Relaxed surfaces of AsTe2Sc3 (R-3m)

Miller indices refer to the conventional cell with roughly a = 4.0 Å, c = 29.8 Å. A slab's termination, or an adsorbate's site, needn't be the most stable one. Unless it was free, the lattice is the bulk crystal's, which may come from another functional.

A (01-12) slab (5 As, 15 Sc and 10 Te atoms), relaxed in r2SCAN+rVV10:
30
Lattice="4.0021 0 0 0 10.4056 0 0 0 31.4604" pbc="T T F"
Te 0 2.096 7.348
Sc 2.001 0.115 8.419
As 0 8.814 8.924
Sc 2.001 3.394 8.987
Sc 2.001 7.298 9.886
Te 0 5.115 10.321
Te 2.001 1.373 10.959
Sc 0 9.68 11.579
Sc 0 2.937 12.343
As 2.001 8.076 12.395
Sc 0 6.442 13.135
Te 2.001 4.377 13.861
Te 0 0.651 14.218
Sc 2.001 8.957 14.926
Sc 2.001 2.124 15.73
As 0 7.327 15.73
Sc 2.001 5.697 16.534
Te 0 3.598 17.242
Te 2.001 10.277 17.599
Sc 0 8.213 18.326
Sc 0 1.312 19.118
As 2.001 6.578 19.065
Sc 0 4.974 19.882
Te 2.001 2.876 20.501
Te 0 9.539 21.14
Sc 2.001 7.356 21.575
Sc 2.001 0.855 22.474
As 0 5.841 22.536
Sc 2.001 4.133 23.041
Te 0 2.152 24.113

A (0 1 -1 11) slab (10 As, 30 Sc and 20 Te atoms), relaxed in r2SCAN+rVV10 with the first 22 atoms held:
60
Lattice="8.0042 0 0 2.001 16.2616 0 0 0 25.8153" pbc="T T F"
Sc 4.002 7.207 11.122
Sc 8.004 7.207 11.122
Sc 2.001 12.204 11.826
Sc 6.003 12.204 11.826
Te 2.001 15.119 11.775
Te 6.003 15.119 11.775
Te 2.001 9.288 11.878
Te 6.003 9.288 11.878
Sc 2.001 0.939 12.531
Sc 6.003 0.939 12.531
As 4.002 2.719 12.908
As 8.004 2.719 12.908
Sc 2.001 4.498 13.285
Sc 6.003 4.498 13.285
Te 4.002 12.411 13.937
Te 8.004 12.411 13.937
Te 4.002 6.58 14.041
Te 8.004 6.58 14.041
Sc 4.002 9.495 13.989
Sc 8.004 9.495 13.989
Sc 2.001 14.492 14.693
Sc 6.003 14.492 14.693
Te 8.003 4.377 7.273
Te 2.003 15.027 7.453
Sc 8.004 1.54 7.813
Sc 1.849 6.4 8.372
Sc 6.156 6.401 8.373
As 4.001 8.05 8.412
As 8.006 8.247 8.511
Sc 2.074 9.805 9.141
Sc 5.93 9.792 9.145
Te 2.128 1.608 9.569
Te 5.876 1.603 9.569
Te 4.013 12.035 9.58
Te 7.993 12.025 9.582
Sc 3.868 14.937 9.682
Sc 8.139 14.919 9.678
Sc 8.003 3.677 10.322
Sc 4.003 3.663 10.482
As 2.004 5.417 10.785
As 6 5.417 10.785
As 1.998 0.02 15.03
As 6.006 0.02 15.03
Sc 8.003 1.774 15.333
Sc 4.003 1.76 15.493
Sc 2.135 6.762 16.134
Sc 5.868 6.78 16.137
Te 1.874 3.829 16.246
Te 6.13 3.834 16.246
Te 1.991 9.664 16.235
Te 6.015 9.674 16.234
Sc 3.93 11.894 16.674
Sc 8.077 11.907 16.67
As 6.001 13.452 17.305
As 2.002 13.649 17.403
Sc 4.154 15.299 17.443
Sc 7.851 15.298 17.443
Sc 4.002 3.897 18.002
Te 4 6.672 18.363
Te 4.003 1.061 18.542

A (0 2 -2 13) slab (16 As, 48 Sc and 32 Te atoms), relaxed in r2SCAN+rVV10:
96
Lattice="8.0042 0 0 2.001 25.2451 0 0 0 26.0433" pbc="T T F"
Te 8.003 9.093 7.868
Sc 8.005 11.836 7.874
Te 4.01 1.333 8.026
Te 7.996 1.321 8.023
Te 4.002 9.229 8.004
As 4.001 5.2 8.218
As 8.005 5.239 8.236
Sc 2.05 6.98 8.304
Sc 5.954 6.978 8.307
Sc 1.986 3.4 8.536
Sc 6.018 3.405 8.539
Sc 6.182 23.91 9.062
Sc 9.825 23.904 9.066
Te 2.082 13.091 9.154
Te 5.923 13.09 9.154
Te 2.002 21.029 9.349
Te 6.002 21.036 9.349
As 1.993 17.034 9.439
As 6.011 17.032 9.385
Sc 8.009 15.203 9.705
Sc 3.998 15.267 9.7
Sc 4.002 18.776 9.694
Sc 8.004 18.775 9.686
Sc 1.946 10.14 9.933
Sc 6.057 10.142 9.932
Te 4.002 24.549 10.832
Sc 4.007 5.142 11.011
Sc 7.999 5.132 11.028
Te 8.003 24.635 11.031
Sc 3.99 1.534 11.056
Sc 8.016 1.535 11.062
Te 1.992 7.364 11.094
Te 6.011 7.368 11.096
As 2.001 3.347 11.158
As 6.003 3.337 11.164
Sc 4.001 21.718 11.498
Sc 8.004 21.749 11.463
Te 4.002 10.881 11.985
Te 8.005 10.89 12.018
Sc 6.008 16.778 12.121
Sc 2.011 13.115 12.199
Sc 5.994 13.114 12.194
Sc 1.997 16.78 12.205
As 4 14.948 12.29
As 8.007 14.935 12.295
Te 4.006 18.997 12.526
Te 8.001 19.013 12.518
Sc 4 8.123 12.998
Sc 8.006 8.095 13.045
Te 6.007 22.449 13.525
Te 1.997 22.465 13.517
As 3.999 1.283 13.748
As 8.007 1.269 13.753
Sc 1.991 3.102 13.845
Sc 6.012 3.103 13.85
Sc 4.006 24.682 13.839
Sc 7.999 24.685 13.922
Te 4.002 5.327 14.025
Te 8.004 5.336 14.058
Sc 2.002 19.744 14.546
Sc 6.003 19.713 14.58
Te 5.995 8.849 14.947
Te 2.01 8.853 14.949
As 2.001 12.87 14.885
As 6.003 12.88 14.879
Sc 4.007 11.085 15.016
Sc 7.999 11.075 15.033
Sc 3.99 14.683 14.981
Sc 8.017 14.683 14.987
Te 6.005 16.827 15.012
Te 2.001 16.913 15.211
Sc 2.056 6.077 16.111
Sc 5.949 6.075 16.111
Sc 3.997 1.014 16.338
Sc 8.008 0.951 16.343
Sc 2.001 22.686 16.349
Sc 6.004 22.687 16.357
As 4.01 24.428 16.604
Te 4.001 20.433 16.694
Te 8.005 20.426 16.694
As 7.996 24.43 16.658
Te 1.921 3.126 16.889
Te 6.083 3.127 16.889
Sc 4.183 17.559 16.978
Sc 7.826 17.553 16.981
Sc 2.016 12.817 17.508
Sc 5.988 12.812 17.504
Sc 1.952 9.237 17.739
Sc 6.053 9.239 17.736
As 4.001 10.979 17.808
As 8.006 11.017 17.825
Te 8.004 6.988 18.04
Te 4.011 14.896 18.02
Te 7.996 14.884 18.017
Sc 4.002 4.381 18.169
Te 4.003 7.124 18.175

A (10-14) slab (5 As, 15 Sc and 10 Te atoms), relaxed in r2SCAN+rVV10:
30
Lattice="4.0021 0 0 0 11.1487 0 0 0 30.7839" pbc="T T F"
Sc 0 10.688 7.969
Te 0 2.231 8.571
As 2.001 9.582 9.073
Sc 2.001 4.239 9.301
Te 0 6.232 9.323
Sc 2.001 0.832 10.549
Sc 0 8.919 10.753
Te 2.001 3.46 11.982
As 0 0.032 12.22
Sc 0 5.585 12.202
Te 2.001 7.669 12.554
Sc 0 2.212 13.764
Sc 2.001 10.356 13.825
Te 0 4.912 15.081
As 2.001 1.437 15.392
Sc 2.001 7.011 15.392
Te 0 9.11 15.703
Sc 0 0.661 17.02
Sc 2.001 3.666 16.959
Te 2.001 6.353 18.23
As 0 2.842 18.564
Sc 0 8.437 18.582
Te 2.001 10.562 18.802
Sc 0 5.103 20.031
Sc 2.001 2.042 20.234
Te 0 7.79 21.46
Sc 2.001 9.782 21.483
As 2.001 4.44 21.711
Te 0 0.643 22.213
Sc 0 3.334 22.815

A (01-18) slab (5 As, 15 Sc and 10 Te atoms), relaxed in r2SCAN+rVV10:
30
Lattice="4.0021 0 0 0 13.7244 0 0 0 26.1694" pbc="T T F"
Te 0 5.064 7.365
As 0 9.009 7.92
Sc 2.001 7.131 8.015
Sc 0 2.277 8.118
Te 0 13.08 8.133
Sc 2.001 10.755 8.236
Te 2.001 2.766 10.033
Sc 2.001 13.595 10.318
Sc 0 4.95 10.384
As 2.001 6.751 10.605
Sc 0 8.563 10.674
Te 2.001 10.745 11.059
Te 0 0.378 12.458
Sc 2.001 2.559 12.964
As 0 4.388 13.085
Sc 0 11.25 13.085
Sc 2.001 6.217 13.206
Te 0 8.399 13.712
Te 2.001 11.756 15.11
Sc 0 0.214 15.496
As 2.001 2.026 15.565
Sc 0 3.826 15.785
Sc 2.001 8.906 15.852
Te 2.001 6.01 16.136
Sc 2.001 11.746 17.934
Te 0 9.421 18.037
Sc 0 6.499 18.051
Sc 2.001 1.645 18.154
As 0 13.492 18.249
Te 0 3.713 18.804

A (1 1 -2 18) slab (8 As, 24 Sc and 16 Te atoms), relaxed in r2SCAN+rVV10:
48
Lattice="6.9318 0 0 2.3106 15.719 0 0 0 24.3782" pbc="T T F"
Te 7.892 10.274 7.332
Te 5.866 15.659 7.524
As 5.707 5.024 7.625
Sc 6.658 7.447 7.774
Sc 7.019 12.973 7.869
Sc 4.582 2.626 8.114
Te 4.39 8.719 8.764
Te 2.41 14.102 8.88
As 2.329 3.505 8.999
Sc 3.571 5.835 9.013
Sc 3.169 11.313 9.018
Sc 1.39 1.028 9.294
Sc 6.952 4.42 9.99
Sc 6.856 9.859 10.094
Te 1.155 7.161 10.16
Te 5.643 12.507 10.242
As 5.922 1.943 10.263
Sc 6.948 15.288 10.35
Sc 3.601 2.836 11.395
Sc 3.413 8.304 11.518
As 2.387 0.428 11.631
Te 4.658 5.627 11.618
Te 2.212 10.986 11.623
Sc 3.404 13.754 11.718
Sc 6.994 1.306 12.66
As 8.01 14.633 12.747
Te 1.254 4.075 12.756
Te 5.74 9.434 12.76
Sc 6.984 6.757 12.86
Sc 6.796 12.224 12.983
Sc 5.76 15.491 14.028
Te 4.755 2.553 14.136
As 4.476 13.118 14.116
Te 2.311 7.9 14.219
Sc 3.542 5.202 14.285
Sc 3.445 10.641 14.388
Sc 2.076 14.033 15.085
Sc 7.228 3.747 15.36
Sc 6.826 9.226 15.365
As 8.069 11.556 15.379
Te 1.056 0.959 15.499
Te 6.007 6.341 15.614
Sc 5.816 12.434 16.264
Sc 3.379 2.087 16.509
Sc 3.74 7.613 16.604
As 4.691 10.036 16.753
Te 6.842 15.121 16.854
Te 2.506 4.787 17.046

A (01-15) slab (10 As, 30 Sc and 20 Te atoms), relaxed in r2SCAN+rVV10:
60
Lattice="8.0042 0 0 2.001 11.675 0 0 0 29.9597" pbc="T T F"
Sc 5.995 1.29 7.986
Te 8.006 10.255 8.27
Te 4.004 10.428 8.392
As 4.012 6.432 8.913
As 7.995 6.481 8.916
Sc 2.061 8.216 8.896
Sc 5.947 8.215 8.898
Te 3.92 2.6 9.197
Te 8.086 2.587 9.19
Sc 6.022 4.719 9.475
Sc 1.982 4.785 9.456
Sc 6.057 11.478 10.253
Sc 9.953 11.47 10.256
Te 1.995 8.837 11.642
Te 6.009 8.84 11.643
Sc 4.005 6.606 11.693
Sc 8.001 6.603 11.688
As 2.001 4.819 12.069
As 6.003 4.809 12.085
Te 2.001 0.769 12.212
Te 6.004 0.782 12.24
Sc 3.993 3.005 12.246
Sc 8.014 3.007 12.245
Sc 3.999 9.816 13.474
Sc 8.007 9.802 13.504
Te 4.005 7.103 14.616
Te 8.001 7.098 14.615
Sc 2.004 4.896 14.741
Sc 6 4.893 14.767
As 4.002 3.101 14.98
As 8.004 3.101 14.98
Sc 2.004 1.309 15.193
Sc 6 1.305 15.219
Te 2.004 10.779 15.344
Te 6 10.774 15.343
Sc 1.998 8.074 16.456
Sc 6.006 8.061 16.485
Sc 4.012 3.196 17.713
Sc 7.994 3.194 17.715
Te 2 5.419 17.72
Te 6.003 5.433 17.748
As 2.001 1.393 17.875
As 6.003 1.382 17.891
Te 3.996 9.036 18.316
Te 8.01 9.039 18.317
Sc 2.004 11.273 18.272
Sc 6 11.27 18.267
Sc 3.948 6.399 19.707
Sc 8.056 6.406 19.704
Sc 6.022 1.417 20.504
Sc 1.982 1.482 20.484
Te 4.084 3.602 20.763
Te 7.923 3.615 20.769
As 2.01 11.395 21.044
As 5.993 11.444 21.047
Sc 4.059 9.661 21.061
Sc 7.944 9.66 21.063
Te 6.001 7.448 21.568
Te 1.999 7.621 21.69
Sc 2.009 4.912 21.974

A (1 1 -2 12) slab (7 As, 21 Sc and 14 Te atoms), relaxed in r2SCAN+rVV10:
42
Lattice="6.9318 0 0 2.3106 12.923 0 0 0 26.0662" pbc="T T F"
Te 5.699 11.896 7.666
Sc 4.26 1.586 7.796
As 2.217 2.964 8.258
Te 8.02 6.853 8.557
Sc 7.024 9.494 8.591
Sc 1.295 0.587 9.155
Te 2.384 10.843 9.332
Sc 7.084 4.091 9.414
As 5.847 1.745 9.842
Sc 3.285 8.143 10.002
Te 4.602 5.601 10.25
Sc 6.923 12.323 10.528
Sc 3.472 2.849 10.73
Te 5.686 9.598 11.011
Sc 6.938 6.994 11.347
As 2.353 0.51 11.537
Te 1.172 4.359 12.009
Sc 3.413 11.111 12.138
Sc 6.957 1.616 12.318
Te 2.256 8.381 12.612
Sc 3.466 5.751 13.033
As 8.087 12.213 13.033
Te 4.676 3.121 13.454
Sc 6.906 9.886 13.748
Sc 3.519 0.391 13.928
Te 5.76 7.143 14.057
As 4.579 10.992 14.529
Sc 6.926 4.509 14.719
Te 1.246 1.904 15.055
Sc 3.46 8.654 15.337
Sc 2.319 12.103 15.538
Te 2.33 5.901 15.816
Sc 3.647 3.359 16.064
As 8.017 9.757 16.225
Te 4.548 0.66 16.734
Sc 6.78 7.411 16.653
Sc 5.636 10.916 16.911
Sc 6.84 2.008 17.475
Te 5.844 4.65 17.509
As 4.715 8.538 17.808
Sc 2.672 9.916 18.27
Te 3.544 12.529 18.4

A (20-25) slab (7 As, 21 Sc and 14 Te atoms), relaxed in r2SCAN+rVV10 with the first 17 atoms held:
42
Lattice="4.0021 0 0 -2.001 21.0978 0 0 0 27.892" pbc="T T F"
Te 2.001 7.539 12.07
Sc 0 20.063 12.108
As 0 11.023 12.279
Sc 0 1.984 12.45
Te 2.001 14.508 12.488
Sc 0 16.535 13.113
Te 2.001 18.562 13.737
Sc 2.001 9.989 13.775
As 2.001 0.949 13.946
Sc 0 13.007 14.117
Te 0 4.434 14.155
Sc 2.001 6.461 14.779
Te 0 8.488 15.404
Sc 2.001 21.012 15.442
As 2.001 11.972 15.613
Sc 2.001 2.933 15.784
Te 0 15.457 15.822
Te 0 2.44 7.451
Sc 0 11.2 8.022
Sc 2.001 4.429 8.275
Te 0 6.443 8.645
As 2.001 9.901 8.893
Te 0 13.785 8.975
Sc 2.001 1.195 9.304
Sc 2.001 15.691 9.984
Te 0 17.642 10.32
Sc 0 8.998 10.45
As 2.001 21.07 10.581
Sc 2.001 12.068 10.725
Te 2.001 3.518 10.938
Sc 0 5.556 11.441
Sc 2.001 17.482 16.282
Sc 0 10.976 17.222
Te 0 19.331 17.245
As 0 2.013 17.317
Sc 2.001 13.908 17.332
Te 2.001 5.4 17.572
Sc 0 7.356 17.936
Sc 2.001 0.786 18.295
Te 2.001 9.262 18.945
As 0 13.236 19.005
Sc 2.001 11.888 19.843

A (1 1 -2 15) slab (16 As, 48 Sc and 32 Te atoms), relaxed in r2SCAN+rVV10:
96
Lattice="13.8636 0 0 -1.1553 14.2493 0 0 0 26.2983" pbc="T T F"
As 12.508 14.073 7.476
Te 10.425 9.123 7.801
Te 3.552 9.16 7.833
Te 5.684 3.817 8.108
Te 12.608 3.881 8.105
Sc 11.393 11.844 8.12
Sc 4.542 11.849 8.217
Sc 4.708 6.51 8.375
Sc 11.649 6.556 8.369
Sc 11.65 0.928 8.604
Sc 4.754 0.94 8.722
As 2.302 12.879 8.876
As 9.13 12.874 8.895
Te 0.124 7.742 9.271
Te 7.033 7.715 9.284
Sc 1.354 10.427 9.423
Sc 8.247 10.402 9.438
Te 9.148 2.346 9.565
Te 2.287 2.366 9.562
Sc 7.899 4.948 9.647
Sc 1.002 4.954 9.62
Sc -0.051 13.855 9.727
Sc 6.875 13.818 9.964
As 12.789 11.416 10.32
As 5.87 11.385 10.382
Sc 4.643 9.024 10.687
Sc 11.569 9.037 10.668
Te 3.386 6.273 10.807
Te 10.299 6.279 10.785
Sc 4.586 3.625 10.907
Sc 11.494 3.628 10.861
Te 5.775 0.964 11.33
Te 12.7 0.962 11.253
Sc 3.529 12.423 11.37
Sc 10.414 12.426 11.359
As 2.366 10.023 11.793
As 9.295 10.02 11.793
Sc 1.115 7.64 12.118
Sc 8.042 7.643 12.128
Te -0.057 4.88 12.214
Sc 1.247 2.242 12.297
Te 6.877 4.889 12.254
Sc 8.156 2.244 12.354
Te 1.15 13.789 12.626
Sc 0.04 11.018 12.738
Te 8.071 13.78 12.676
Sc 6.974 11.013 12.775
As 12.71 8.635 13.132
As 5.775 8.623 13.166
Sc 11.511 6.245 13.523
Te 10.413 3.478 13.622
Sc 4.581 6.24 13.56
Te 3.472 3.469 13.672
Sc 11.484 0.765 13.945
Sc 4.529 0.767 14.001
Te 11.608 12.369 14.044
Te 4.678 12.378 14.084
Sc 3.506 9.619 14.18
Sc 10.443 9.616 14.171
As 2.256 7.235 14.505
As 9.19 7.239 14.505
Sc 1.092 4.835 14.928
Sc 8.071 4.832 14.94
Te 0.001 2.045 14.968
Te 6.94 2.047 15.045
Sc 0.035 13.633 15.392
Sc 6.991 13.63 15.437
Te 1.236 10.985 15.491
Te 8.186 10.979 15.513
Sc -0.021 8.234 15.611
Sc 6.916 8.221 15.63
As 12.614 5.873 15.916
As 5.695 5.842 15.978
Sc 11.61 3.44 16.334
Sc 4.673 3.403 16.571
Te 3.49 0.643 16.736
Te 10.492 0.663 16.733
Sc 3.619 12.304 16.678
Sc 10.586 12.31 16.651
Sc 3.267 6.831 16.876
Sc 10.238 6.856 16.86
Te 4.498 9.517 17.028
Te 11.452 9.543 17.014
As 2.319 4.379 17.422
As 9.354 4.384 17.404
Sc 1.023 2.069 17.577
Sc 7.99 2.081 17.694
Sc -0.087 10.748 17.923
Sc 6.836 10.702 17.929
Sc 0.079 5.409 18.081
Sc 7.092 5.414 18.179
Te -1.062 13.441 18.19
Te 5.877 13.377 18.193
Te 1.069 8.098 18.465
Te 8.06 8.135 18.497
As 5.977 3.185 18.822

A (10-13) slab (10 As, 30 Sc and 20 Te atoms), relaxed in r2SCAN+rVV10 with the first 27 atoms held:
60
Lattice="4.0021 0 0 -2.001 32.1644 0 0 0 27.8342" pbc="T T F"
Sc 0 20.114 11.638
Sc 0 5.547 11.731
Sc 2.001 23.146 11.823
Te 2.001 7.604 12.249
As 0 11.095 12.277
Te 2.001 14.586 12.306
Sc 0 31.209 12.731
Sc 0 16.642 12.824
Sc 0 2.076 12.916
Te 2.001 18.699 13.342
As 0 22.19 13.37
Te 2.001 25.681 13.399
Sc 2.001 10.139 13.825
Sc 0 27.737 13.917
Sc 0 13.171 14.01
Te 2.001 29.794 14.435
As 2.001 1.12 14.464
Te 0 4.611 14.492
Sc 2.001 21.234 14.918
Sc 2.001 6.668 15.01
Sc 0 24.266 15.103
Te 0 8.725 15.529
As 2.001 12.215 15.557
Te 0 15.706 15.585
Sc 0 0.165 16.011
Sc 2.001 17.763 16.104
Sc 2.001 3.197 16.196
Sc 0 10.962 8.05
Te 0 13.63 8.809
As 2.001 9.655 8.951
Sc 0 22.165 9.062
Sc 2.001 15.586 9.718
Sc 2.001 1.009 10.041
Te 0 17.557 9.982
Te 0 24.769 9.951
As 2.001 20.95 10.055
Sc 2.001 12.005 10.62
Sc 0 9.067 10.66
Sc 2.001 26.718 10.83
Te 2.001 3.615 10.979
Te 0 28.688 11.079
As 2.001 32.06 11.161
Te 0 19.802 16.513
As 2.001 23.348 16.681
Te 0 26.781 16.758
Sc 2.001 28.752 17.004
Sc 0 11.258 17.167
Sc 2.001 14.342 17.272
As 0 2.348 17.779
Te 2.001 5.722 17.852
Te 0 30.716 17.882
Sc 0 22.202 18.026
Sc 0 7.69 18.096
Sc 2.001 1.15 18.799
As 0 13.523 18.876
Te 2.001 16.995 18.94
Te 2.001 9.634 19.007
Sc 0 19.022 19.217
Sc 2.001 12.27 19.812
Te 2.001 21.052 19.939

A (1 1 -2 15) slab (8 As, 24 Sc and 16 Te atoms), relaxed in r2SCAN+rVV10 with the first 20 atoms held:
48
Lattice="6.9318 0 0 -1.1553 14.2493 0 0 0 25.8599" pbc="T T F"
Sc 4.621 9.034 10.738
Te 3.466 6.283 10.836
Sc 4.621 3.612 11.012
Te 5.777 0.941 11.188
Sc 3.466 12.439 11.286
As 2.311 10.034 11.724
Sc 1.155 7.629 12.163
Te 0 4.878 12.261
Sc 1.155 2.207 12.437
Te 1.155 13.785 12.613
Sc 0 11.034 12.711
As 5.777 8.629 13.149
Sc 4.621 6.224 13.588
Te 3.466 3.473 13.686
Sc 4.621 0.802 13.862
Te 4.621 12.38 14.037
Sc 3.466 9.629 14.136
As 2.311 7.224 14.574
Sc 1.155 4.819 15.012
Te 0 2.068 15.11
As 5.592 14.096 7.46
Te 3.515 9.112 7.811
Sc 4.497 11.84 8.059
Te 5.702 3.888 8.183
Sc 4.725 6.552 8.383
Sc 4.718 0.949 8.558
As 2.256 12.865 8.843
Te 0.121 7.727 9.319
Sc 1.306 10.415 9.367
Te 2.287 2.393 9.673
Sc 1.039 4.969 9.66
Sc -0.054 13.858 9.717
As 5.837 11.413 10.291
Sc 0.028 13.646 15.374
Te 1.221 10.998 15.474
Sc -0.005 8.219 15.631
As 5.713 5.853 15.982
Sc 4.651 3.443 16.41
Sc 3.631 12.309 16.645
Te 3.542 0.662 16.672
Sc 3.313 6.83 16.937
Te 4.506 9.54 16.993
As 2.415 4.367 17.541
Sc 1.116 2.046 17.649
Sc -0.101 10.74 17.905
Sc 0.147 5.416 18.134
Te -1.057 13.435 18.181
Te 1.089 8.123 18.492
